Relaxed structures from a DFT study of interstitial O near the interface of SiO2 on Si3N4

They can include metastable forms and reference structures, such as a clean host or a free molecule. Learned potentials proposed many of the starting structures, and made any amorphous part.

A periodic cell (H11N81O76Si97, charge +1, net moment 1 μB), relaxed in r2SCAN:
265
Lattice="11.3 0 0 0 11.3 0 0.0291 0.0511 25.4063" pbc="T T T"
O 6.315 10.126 0.139
Si 6.88 8.607 0.249
N 1.804 6.463 0.34
Si 3.216 9.719 0.301
O 10.51 10.575 0.318
O 8.982 5.902 0.398
N 10.727 7.854 0.439
Si 9.649 2.24 0.672
O 4.988 5.929 0.815
N 4.193 8.359 0.825
O 11.088 2.949 0.947
N 1.676 9.256 0.871
Si 1.156 2.011 1.053
Si 6.113 4.8 1.087
N 3.779 11.138 1.078
N 8.308 3.075 1.258
Si 3.479 3.822 1.32
Si 5.51 10.9 1.267
Si 10.02 6.607 1.413
N 6.26 1.033 1.593
O 2.555 2.534 1.679
N 5.087 3.509 1.731
N 9.274 0.858 1.845
N 6.642 7.957 1.852
Si 10.631 11.107 1.871
Si 7.772 1.575 2.042
N 11.217 5.508 2.005
Si 1.543 6.129 1.958
N 0.67 0.881 2.22
N 2.726 4.959 2.34
N 7.114 5.262 2.442
Si 5.039 8.409 2.378
Si 1.313 9.179 2.566
Si 5.52 2.146 2.712
Si 8.042 3.864 2.76
N 5.212 10.05 2.798
Si 7.409 6.902 2.949
N 9.161 7.071 2.941
H 10.277 9.042 2.937
N 10.989 9.762 2.863
Si 3.762 11.014 2.867
N 1.496 7.534 3.084
N 7.088 2.526 3.389
Si 10.991 4.615 3.446
H 3.665 6.862 3.48
N 2.391 10.177 3.492
N 4.307 1.255 3.621
N 9.484 3.864 3.715
N 4.441 7.467 3.707
Si 0.708 1.693 3.827
N 0.881 3.425 3.752
Si 2.393 4.235 3.847
H 9.685 1.521 3.913
N 10.476 1.291 4.492
Si 9.698 6.722 4.572
N 6.871 7.254 4.624
N 2.439 5.654 4.748
N 11.19 5.982 4.662
Si 1.374 6.909 4.729
N 1.954 1.13 4.899
N 3.444 3.506 4.984
Si 3.525 1.846 5.094
Si 1.913 10.699 5.077
H 7.4 2.402 5.167
Si 5.26 7.144 5.178
N 8.544 5.511 5.284
Si 9.048 3.897 5.414
N 0.377 10.361 5.703
Si 10.341 0.265 5.794
N 8.031 2.66 5.939
N 9.288 7.765 5.887
Si 3.319 4.946 5.97
Si 7.821 6.824 6.009
H 5.622 10.708 6
N 4.873 5.638 6.052
N 1.883 7.667 6.237
N 3.098 10.123 6.209
H 10.927 4.877 6.313
N 8.972 10.662 6.301
N 10.217 4.214 6.624
N 5.078 8.233 6.577
N 4.187 1.496 6.653
Si 3.365 8.518 6.805
Si 4.439 11.088 6.775
Si 9.335 9.073 6.935
N 10.837 0.83 7.306
N 2.304 5.108 7.397
Si 0.431 10.617 7.414
Si 7.408 2.447 7.524
Si 5.782 5.225 7.476
N 7 6.523 7.456
N 6.007 3.499 7.636
N 6.797 0.812 7.844
Si 1.847 6.74 7.75
N 7.717 9.137 7.753
Si 7.998 10.879 7.755
Si 6.349 8.116 7.916
N 10.796 9.28 7.973
Si 4.598 2.486 8.126
N 1.653 0.165 8.326
N 0.524 3.163 8.295
Si 10.197 3.789 8.282
N 3.19 7.661 8.351
N 4.414 10.654 8.444
Si 0.521 1.474 8.501
N 8.872 2.713 8.481
Si 1.952 4.021 8.683
N 3.141 2.904 8.945
N 4.881 5.491 8.888
N 0.577 6.914 8.916
Si 5.672 0.325 9.196
N 8.854 11.181 9.206
Si 0.282 8.561 9.292
Si 2.884 10.774 9.323
Si 4.325 6.976 9.504
N 5.641 8.104 9.515
Si 9.317 1.496 9.618
H 5.198 4.888 9.642
N 10.184 4.874 9.595
N 5.117 1.823 9.653
N 1.833 9.419 9.802
N 10.981 1.305 9.99
H 9.325 4.918 10.125
N 1.715 4.848 10.173
Si 0.243 5.733 10.212
N 6.464 10.617 10.289
N 3.428 0.422 10.632
Si 3.397 2.156 10.587
Si 8.016 11.183 10.705
N 10.973 8.755 10.878
Si 5.875 9.13 10.891
N 8.334 1.603 10.991
H 8.827 7.185 10.975
N 3.859 6.492 11.076
O 1.777 2.067 11.283
Si 2.938 4.996 11.386
Si 0.476 1.141 11.494
Si 1.232 9.309 11.451
N 3.796 3.525 11.7
N 11.157 6.319 11.808
Si 9.986 7.633 11.759
N 4.484 9.158 11.948
O 7.06 8.762 11.968
N 1.006 10.843 12.152
N 8.671 10.806 12.267
Si 3.774 7.64 12.36
N 2.042 8.072 12.4
Si 8.952 1.236 12.534
N 10.603 1.717 12.669
O 2.197 5.446 12.778
Si 1.14 6.664 12.924
O 5.666 4.751 12.999
Si 7.417 9.972 13.048
N 6.065 11.091 13.058
Si 4.538 3.58 13.281
N 9.618 8.223 13.318
Si 4.59 10.269 13.33
H 10.217 9.004 13.569
O 3.243 11.143 13.568
O 7.948 1.7 13.725
O 5.327 2.248 13.682
N 4.645 7.052 13.796
Si 1.659 10.848 13.754
O 7.468 6.789 13.914
Si 6.436 1.164 14.019
Si 6.027 5.989 13.967
Si 0.027 2.006 14.174
O 1.112 3.189 14.228
O 0.785 6.944 14.488
Si 8.426 7.976 14.537
O 0.85 0.661 14.557
O 3.56 3.815 14.614
O 1.364 9.509 14.604
N 7.569 9.469 14.688
N 4.844 9.566 14.913
O 10.199 2.269 15.272
Si 4.479 7.95 15.269
Si 2.215 3.347 15.425
O 6.215 5.215 15.386
Si 1.452 8.116 15.419
O 6.357 0.536 15.524
Si 6.271 10.197 15.675
O 2.974 7.735 15.786
O 9.154 7.783 15.961
O 2.397 1.902 16.211
O 5.553 7.431 16.392
O 1.518 4.395 16.505
Si 6.307 6.028 16.775
Si 10.229 2.017 16.861
O 10.464 5.777 16.852
O 0.756 8.307 16.856
O 0.081 0.964 17.249
O 8.743 1.548 17.211
Si 9.302 6.824 17.255
O 6.156 9.96 17.285
Si 1.689 0.921 17.351
Si 0.197 4.683 17.447
O 7.798 6.2 17.387
O 1.975 10.595 17.461
O 10.601 3.361 17.646
O 5.465 5.164 17.805
Si 1.203 9.287 18.087
O 4.694 2.795 18.364
Si 7.961 1.797 18.59
O 7.279 3.269 18.622
O 2.262 1.6 18.71
O 9.697 7.549 18.664
Si 5.825 10.775 18.655
O 4.366 0.163 18.781
O 6.819 0.713 18.758
Si 5.797 3.917 18.761
O 11.098 9.761 18.752
O 0.575 5.167 18.93
Si 3.825 1.656 19.123
O 2.069 8.397 19.17
Si 9.991 8.884 19.552
O 9.043 1.506 19.748
O 8.565 9.599 19.799
O 6.028 9.84 19.972
O 5.713 4.598 20.22
O 3.826 6.572 20.21
Si 0.722 4.999 20.526
Si 2.492 7.483 20.466
O 3.913 2.136 20.664
O 1.809 3.817 20.735
Si 7.371 9.848 20.883
O 1.315 6.459 20.97
Si 4.814 5.616 21.095
O 10.627 8.767 21.056
Si 8.954 0.999 21.279
O 10.638 4.567 21.322
Si 3.114 3.254 21.507
O 7.658 11.326 21.538
O 10.232 0.082 21.651
O 2.875 8.484 21.699
O 3.948 4.565 21.988
O 5.78 6.534 21.993
O 7.282 8.705 22.034
O 8.934 2.42 22.07
Si 10.839 9.972 22.147
O 1.113 10.285 22.406
Si 10.031 3.554 22.475
O 2.654 2.449 22.811
Si 6.812 7.392 22.878
O 11.269 2.665 22.999
Si 2.187 9.209 22.954
O 8.093 6.471 23.289
O 10.121 9.44 23.497
Si 1.395 2.917 23.67
O 9.344 4.316 23.744
O 1.437 4.6 23.759
O 1.278 8.135 23.781
O 3.679 6.54 24.005
O 3.23 9.807 24.061
N 6.12 7.765 24.41
Si 8.328 5.356 24.451
Si 2.541 5.489 24.564
H 9.571 1.767 24.722
O 1.494 1.859 24.904
O 6.91 4.764 25.033
Si 4.701 7.159 25.135
Si 9.964 9.252 25.082
O 3.364 4.231 25.181
Si 1.079 7.977 25.369
O 8.454 8.867 25.388

A periodic cell (H11N81O76Si97), relaxed in r2SCAN:
265
Lattice="11.3 0 0 0 11.3 0 0.0291 0.0511 25.4063" pbc="T T T"
O 6.322 10.117 0.142
N 1.804 6.447 0.34
Si 6.882 8.595 0.262
Si 3.223 9.707 0.306
O 10.509 10.565 0.322
O 8.982 5.904 0.388
N 10.73 7.839 0.429
Si 9.637 2.234 0.681
O 4.992 5.91 0.811
N 4.195 8.347 0.83
O 11.09 2.93 0.926
N 1.678 9.243 0.859
Si 1.157 1.994 1.047
Si 6.126 4.789 1.098
N 3.789 11.129 1.071
N 8.309 3.079 1.282
Si 3.482 3.808 1.32
Si 5.521 10.892 1.274
Si 10.017 6.598 1.419
N 6.27 1.025 1.602
O 2.562 2.513 1.659
N 5.091 3.498 1.729
N 9.268 0.848 1.829
N 6.642 7.943 1.853
Si 10.624 11.102 1.882
N 11.211 5.482 1.995
Si 1.534 6.108 1.96
Si 7.778 1.577 2.064
N 0.673 0.864 2.209
N 2.722 4.938 2.336
N 7.118 5.261 2.446
Si 5.044 8.396 2.392
Si 1.309 9.159 2.555
Si 5.523 2.138 2.718
Si 8.048 3.869 2.799
N 5.215 10.042 2.797
N 9.171 7.084 2.92
N 10.99 9.745 2.854
Si 3.764 11.004 2.861
Si 7.415 6.901 2.975
H 10.275 9.031 2.957
N 1.493 7.515 3.076
N 7.082 2.523 3.404
Si 10.991 4.583 3.447
H 3.647 6.867 3.499
N 2.39 10.162 3.463
N 4.308 1.245 3.621
N 0.892 3.398 3.737
N 9.504 3.809 3.73
N 4.437 7.456 3.715
Si 0.708 1.671 3.82
Si 2.396 4.218 3.852
H 9.696 1.734 4.082
N 10.481 1.239 4.472
N 11.192 5.952 4.64
Si 9.687 6.675 4.555
N 6.864 7.335 4.616
N 2.446 5.639 4.744
Si 1.368 6.888 4.731
N 1.96 1.104 4.877
N 3.442 3.49 4.994
Si 3.513 1.831 5.091
N 8.475 5.511 5.134
Si 1.92 10.672 5.052
H 7.358 2.48 5.191
Si 5.28 7.158 5.186
Si 9.044 3.968 5.452
N 0.393 10.361 5.693
Si 10.361 0.252 5.803
N 9.32 7.707 5.895
H 5.618 10.742 5.91
N 7.997 2.725 5.959
Si 3.323 4.942 5.977
Si 7.821 6.785 5.967
N 4.889 5.607 6.063
N 1.884 7.656 6.224
N 3.103 10.079 6.157
H 10.931 4.85 6.34
N 9.012 10.607 6.283
N 10.223 4.184 6.63
N 5.119 8.243 6.566
N 4.149 1.458 6.664
Si 4.429 11.036 6.71
Si 3.401 8.487 6.804
Si 9.398 9.018 6.926
N 10.836 0.815 7.325
N 2.296 5.107 7.397
N 7.02 6.464 7.438
Si 0.485 10.634 7.402
Si 7.427 2.425 7.538
Si 5.779 5.178 7.495
Si 1.859 6.751 7.748
Si 8.075 10.82 7.73
N 6.85 0.749 7.805
N 5.977 3.41 7.76
N 7.766 9.086 7.758
Si 6.378 8.071 7.889
N 10.872 9.283 7.971
Si 4.539 2.404 8.141
N 1.734 0.227 8.253
Si 10.252 3.755 8.251
N 3.212 7.632 8.319
N 0.582 3.131 8.355
N 4.441 10.504 8.361
Si 0.547 1.463 8.498
N 8.9 2.681 8.482
Si 1.958 4.04 8.692
N 4.886 5.475 8.906
Si 5.771 0.095 9.033
N 3.203 3.002 9.043
N 0.627 6.958 8.96
N 8.884 11.14 9.201
Si 0.371 8.624 9.317
Si 2.936 10.829 9.271
Si 4.321 6.976 9.47
N 5.669 8.062 9.508
N 4.951 1.439 9.572
Si 9.346 1.457 9.598
N 10.225 4.854 9.575
H 5.198 4.879 9.665
N 1.896 9.54 9.878
N 10.998 1.238 10.002
H 9.312 5.063 9.955
N 1.714 4.858 10.203
Si 0.244 5.755 10.21
N 3.758 0.794 10.3
N 6.514 10.526 10.257
Si 3.133 2.34 10.712
Si 8.04 11.146 10.683
H 8.855 7.24 10.94
N 11.004 8.8 10.885
Si 5.888 9.075 10.884
N 8.329 1.57 10.962
N 3.855 6.535 11.07
O 1.706 2.008 11.416
Si 2.923 5.088 11.398
Si 0.387 1.069 11.53
Si 1.258 9.352 11.46
Si 10.016 7.675 11.735
N 3.74 3.589 11.757
N 11.156 6.341 11.817
N 4.474 9.191 11.926
O 7.031 8.733 12.014
N 0.97 10.847 12.22
N 8.649 10.8 12.275
Si 3.755 7.678 12.352
N 2.043 8.116 12.448
Si 8.904 1.236 12.522
N 10.552 1.705 12.696
O 2.199 5.505 12.807
Si 1.123 6.712 12.937
O 5.651 4.759 13.016
Si 7.391 9.975 13.048
N 6.048 11.105 13.047
Si 4.509 3.613 13.324
N 9.617 8.249 13.305
Si 4.576 10.281 13.317
H 10.179 9.066 13.532
O 3.232 11.168 13.541
O 7.903 1.728 13.705
O 5.277 2.259 13.696
N 4.653 7.081 13.786
Si 1.648 10.866 13.789
O 7.479 6.789 13.927
Si 6.401 1.177 14.009
Si 6.025 6.012 13.964
Si 11.299 2.014 14.184
O 1.089 3.2 14.235
O 0.759 6.974 14.507
Si 8.432 7.994 14.525
O 0.84 0.687 14.59
O 3.535 3.846 14.653
O 1.389 9.547 14.674
N 7.552 9.478 14.691
N 4.822 9.586 14.911
O 10.182 2.292 15.291
Si 4.47 7.965 15.261
Si 2.184 3.361 15.439
O 6.195 5.236 15.388
Si 1.451 8.127 15.437
O 6.336 0.549 15.517
Si 6.255 10.208 15.671
O 2.973 7.725 15.79
O 9.156 7.805 15.956
O 2.384 1.919 16.226
O 5.542 7.454 16.393
O 1.484 4.401 16.52
Si 6.293 6.051 16.774
Si 10.213 2.031 16.877
O 10.44 5.786 16.856
O 0.762 8.305 16.882
O 8.729 1.548 17.22
Si 9.29 6.847 17.25
O 0.069 0.985 17.271
O 6.145 9.978 17.284
Si 1.677 0.935 17.365
O 7.785 6.228 17.384
Si 0.167 4.695 17.463
O 1.963 10.611 17.479
O 10.568 3.375 17.672
O 5.463 5.178 17.808
Si 1.199 9.297 18.103
O 4.691 2.805 18.357
Si 7.952 1.803 18.601
O 7.275 3.277 18.627
O 2.257 1.614 18.721
O 9.686 7.565 18.662
Si 5.816 10.784 18.659
O 4.357 0.173 18.782
O 6.805 0.727 18.77
Si 5.793 3.929 18.761
O 11.091 9.772 18.761
O 0.556 5.185 18.939
Si 3.823 1.669 19.124
O 2.067 8.413 19.186
Si 9.983 8.893 19.558
O 9.037 1.503 19.753
O 8.556 9.608 19.801
O 6.021 9.848 19.974
O 5.707 4.604 20.22
O 3.82 6.573 20.207
Si 0.718 5.008 20.534
Si 2.493 7.49 20.476
O 3.921 2.151 20.661
O 1.813 3.829 20.723
Si 7.364 9.85 20.89
O 1.313 6.467 20.976
Si 4.811 5.624 21.099
O 10.618 8.766 21.058
Si 8.954 0.997 21.287
O 10.638 4.568 21.325
Si 3.111 3.262 21.507
O 7.654 11.329 21.543
O 10.231 0.076 21.651
O 2.886 8.485 21.705
O 3.947 4.57 21.989
O 5.776 6.545 21.986
O 7.278 8.704 22.034
O 8.936 2.42 22.069
Si 10.839 9.966 22.157
O 1.116 10.274 22.401
Si 10.033 3.553 22.482
O 2.648 2.445 22.798
Si 6.809 7.391 22.888
O 11.273 2.662 22.99
Si 2.191 9.202 22.964
O 8.086 6.461 23.28
O 10.124 9.435 23.502
Si 1.396 2.911 23.674
O 9.345 4.319 23.739
O 1.444 4.593 23.751
O 1.282 8.121 23.776
O 3.683 6.531 24.007
O 3.236 9.801 24.062
N 6.118 7.76 24.413
Si 8.325 5.353 24.455
Si 2.545 5.479 24.57
H 9.542 1.786 24.722
O 1.498 1.843 24.893
O 6.911 4.753 25.03
Si 4.704 7.148 25.146
Si 9.967 9.241 25.092
O 3.366 4.216 25.177
Si 1.081 7.962 25.368
O 8.454 8.852 25.373

A periodic cell (H11N81O76Si97, charge +1, net moment 1 μB), relaxed in r2SCAN:
265
Lattice="11.3 0 0 0 11.3 0 0.0291 0.0511 25.4063" pbc="T T T"
O 6.33 10.104 0.146
N 1.814 6.444 0.336
Si 6.891 8.584 0.262
Si 3.226 9.698 0.303
O 10.517 10.556 0.313
O 8.978 5.893 0.403
N 10.736 7.833 0.434
Si 9.652 2.216 0.665
O 4.993 5.911 0.824
N 4.203 8.34 0.836
O 11.089 2.929 0.937
N 1.682 9.236 0.86
Si 1.158 1.992 1.047
Si 6.117 4.781 1.09
N 3.79 11.118 1.075
N 8.31 3.05 1.25
Si 3.484 3.799 1.317
Si 5.518 10.876 1.27
Si 10.03 6.589 1.411
N 6.263 1.012 1.593
O 2.559 2.51 1.671
N 5.092 3.488 1.731
N 9.277 0.834 1.842
N 6.656 7.937 1.867
Si 10.636 11.086 1.865
Si 7.776 1.552 2.039
N 11.226 5.486 1.995
Si 1.553 6.109 1.954
N 0.666 0.866 2.216
N 2.732 4.935 2.336
N 7.123 5.239 2.442
Si 5.05 8.385 2.394
Si 1.318 9.155 2.553
Si 5.525 2.126 2.712
Si 8.05 3.84 2.751
N 5.22 10.03 2.803
N 9.178 7.047 2.946
H 10.281 9.024 2.937
N 10.995 9.741 2.857
Si 3.769 10.995 2.862
Si 7.428 6.875 2.956
N 1.51 7.514 3.074
N 7.096 2.504 3.386
Si 11.001 4.596 3.438
H 3.712 6.81 3.498
N 2.392 10.161 3.465
N 4.312 1.237 3.623
N 0.89 3.408 3.748
N 9.49 3.844 3.705
N 4.476 7.432 3.726
Si 0.704 1.678 3.821
Si 2.403 4.219 3.85
H 9.686 1.441 3.88
N 10.47 1.287 4.495
Si 9.727 6.701 4.575
N 6.912 7.197 4.641
N 2.47 5.641 4.742
N 11.216 5.957 4.652
Si 1.4 6.895 4.724
N 1.953 1.109 4.879
N 3.444 3.486 4.993
Si 1.922 10.673 5.049
Si 3.513 1.827 5.087
H 7.354 2.415 5.175
Si 5.297 7.111 5.204
N 8.581 5.486 5.295
Si 9.057 3.858 5.403
N 0.396 10.358 5.695
Si 10.365 0.252 5.797
N 7.98 2.681 5.949
N 9.334 7.722 5.912
H 5.625 10.743 5.922
Si 3.328 4.933 5.98
Si 7.858 6.789 6.041
N 4.897 5.589 6.084
N 1.901 7.665 6.215
N 3.113 10.085 6.152
H 10.959 4.81 6.279
N 9.013 10.614 6.283
N 10.234 4.168 6.599
N 5.145 8.232 6.553
N 4.148 1.462 6.661
Si 4.433 11.044 6.714
Si 3.419 8.494 6.792
Si 9.413 9.04 6.946
N 10.842 0.831 7.308
N 2.292 5.116 7.39
Si 0.493 10.647 7.4
Si 7.407 2.419 7.54
Si 5.777 5.173 7.524
N 7.023 6.464 7.479
Si 1.87 6.766 7.741
Si 8.073 10.83 7.735
N 6.844 0.751 7.809
N 5.97 3.409 7.764
N 7.775 9.09 7.763
Si 6.382 8.08 7.911
N 10.876 9.302 7.977
Si 4.522 2.405 8.14
N 1.732 0.247 8.255
N 0.547 3.167 8.315
Si 10.218 3.785 8.27
N 3.23 7.638 8.307
N 4.438 10.509 8.362
Si 0.539 1.48 8.485
N 8.885 2.703 8.472
Si 1.95 4.061 8.688
N 4.879 5.474 8.926
N 0.635 6.974 8.948
Si 5.763 0.102 9.042
N 3.171 2.993 9.031
N 8.888 11.16 9.199
Si 0.377 8.638 9.321
Si 2.932 10.838 9.275
Si 4.319 6.985 9.481
N 5.669 8.07 9.517
N 4.94 1.449 9.57
Si 9.337 1.479 9.6
N 10.199 4.91 9.551
H 5.19 4.887 9.693
N 1.895 9.548 9.873
N 10.998 1.288 9.991
H 9.299 5.081 9.98
N 1.695 4.861 10.197
Si 0.239 5.784 10.206
N 3.751 0.803 10.301
N 6.517 10.533 10.251
Si 3.125 2.348 10.719
Si 8.038 11.16 10.688
H 8.847 7.263 10.933
N 11.001 8.812 10.88
Si 5.885 9.087 10.897
N 8.324 1.588 10.959
N 3.836 6.547 11.07
O 1.697 2.025 11.414
Si 2.91 5.096 11.401
Si 0.379 1.086 11.534
Si 1.254 9.364 11.462
N 3.733 3.601 11.748
Si 10.004 7.694 11.734
N 11.147 6.357 11.807
N 4.468 9.201 11.924
O 7.034 8.748 12.016
N 0.966 10.863 12.209
N 8.645 10.818 12.275
Si 3.749 7.689 12.358
N 2.035 8.126 12.442
Si 8.896 1.254 12.527
N 10.543 1.725 12.69
O 2.18 5.51 12.801
Si 1.112 6.724 12.938
O 5.639 4.772 13.009
N 6.044 11.115 13.042
Si 7.391 9.988 13.056
Si 4.502 3.624 13.326
N 9.608 8.262 13.302
Si 4.573 10.291 13.323
H 10.188 9.06 13.549
O 3.224 11.173 13.534
O 7.891 1.746 13.702
O 5.266 2.265 13.684
N 4.644 7.091 13.783
Si 1.641 10.877 13.788
O 7.469 6.802 13.921
Si 6.391 1.189 14.01
Si 6.018 6.022 13.964
Si 11.288 2.029 14.187
O 1.079 3.213 14.237
O 0.745 6.988 14.503
Si 8.425 8.001 14.528
O 0.829 0.699 14.578
O 3.524 3.855 14.646
N 7.549 9.489 14.694
O 1.373 9.556 14.662
N 4.82 9.595 14.911
O 10.166 2.293 15.289
Si 4.462 7.974 15.263
Si 2.176 3.368 15.443
O 6.187 5.243 15.384
Si 1.439 8.139 15.437
O 6.328 0.559 15.514
Si 6.251 10.218 15.677
O 2.962 7.737 15.781
O 9.156 7.808 15.951
O 2.379 1.922 16.219
O 5.534 7.458 16.391
O 1.479 4.406 16.524
Si 6.287 6.055 16.773
Si 10.204 2.031 16.877
O 10.438 5.791 16.856
O 0.753 8.316 16.88
O 8.725 1.542 17.225
Si 9.287 6.851 17.248
O 0.066 0.989 17.262
O 6.142 9.984 17.286
Si 1.673 0.94 17.363
O 7.78 6.236 17.377
Si 0.16 4.697 17.465
O 1.961 10.616 17.476
O 10.559 3.378 17.667
O 5.46 5.179 17.807
Si 1.195 9.305 18.104
O 4.689 2.805 18.354
Si 7.948 1.803 18.605
O 7.274 3.279 18.626
O 2.254 1.621 18.717
O 9.683 7.571 18.658
Si 5.811 10.786 18.666
O 4.351 0.172 18.785
O 6.8 0.728 18.78
Si 5.791 3.928 18.758
O 11.088 9.781 18.763
O 0.546 5.182 18.944
Si 3.82 1.671 19.121
O 2.063 8.414 19.184
Si 9.98 8.897 19.556
O 9.032 1.507 19.761
O 8.555 9.61 19.808
O 6.017 9.845 19.978
O 5.702 4.602 20.219
O 3.821 6.576 20.209
Si 0.714 5.007 20.537
Si 2.49 7.489 20.471
O 3.918 2.153 20.659
O 1.804 3.826 20.733
Si 7.36 9.85 20.893
O 1.313 6.465 20.978
Si 4.808 5.621 21.097
O 10.621 8.766 21.056
Si 8.947 0.996 21.292
O 10.635 4.569 21.337
Si 3.109 3.261 21.505
O 7.649 11.326 21.552
O 10.225 0.077 21.662
O 2.883 8.486 21.702
O 3.941 4.572 21.992
O 5.777 6.535 21.994
O 7.276 8.703 22.041
O 8.931 2.417 22.081
Si 10.836 9.965 22.152
O 1.11 10.276 22.414
Si 10.031 3.549 22.485
O 2.652 2.442 22.8
Si 6.813 7.384 22.883
O 11.269 2.655 22.999
Si 2.189 9.202 22.958
O 8.093 6.458 23.287
O 10.118 9.422 23.497
Si 1.397 2.903 23.668
O 9.35 4.307 23.756
O 1.444 4.585 23.76
O 1.283 8.117 23.774
O 3.691 6.525 24.008
O 3.239 9.79 24.064
N 6.128 7.747 24.42
Si 8.328 5.347 24.454
Si 2.552 5.471 24.562
H 9.573 1.739 24.717
O 1.499 1.84 24.898
O 6.912 4.75 25.034
Si 4.708 7.142 25.144
Si 9.971 9.23 25.082
O 3.375 4.211 25.177
Si 1.088 7.956 25.363
O 8.464 8.844 25.397
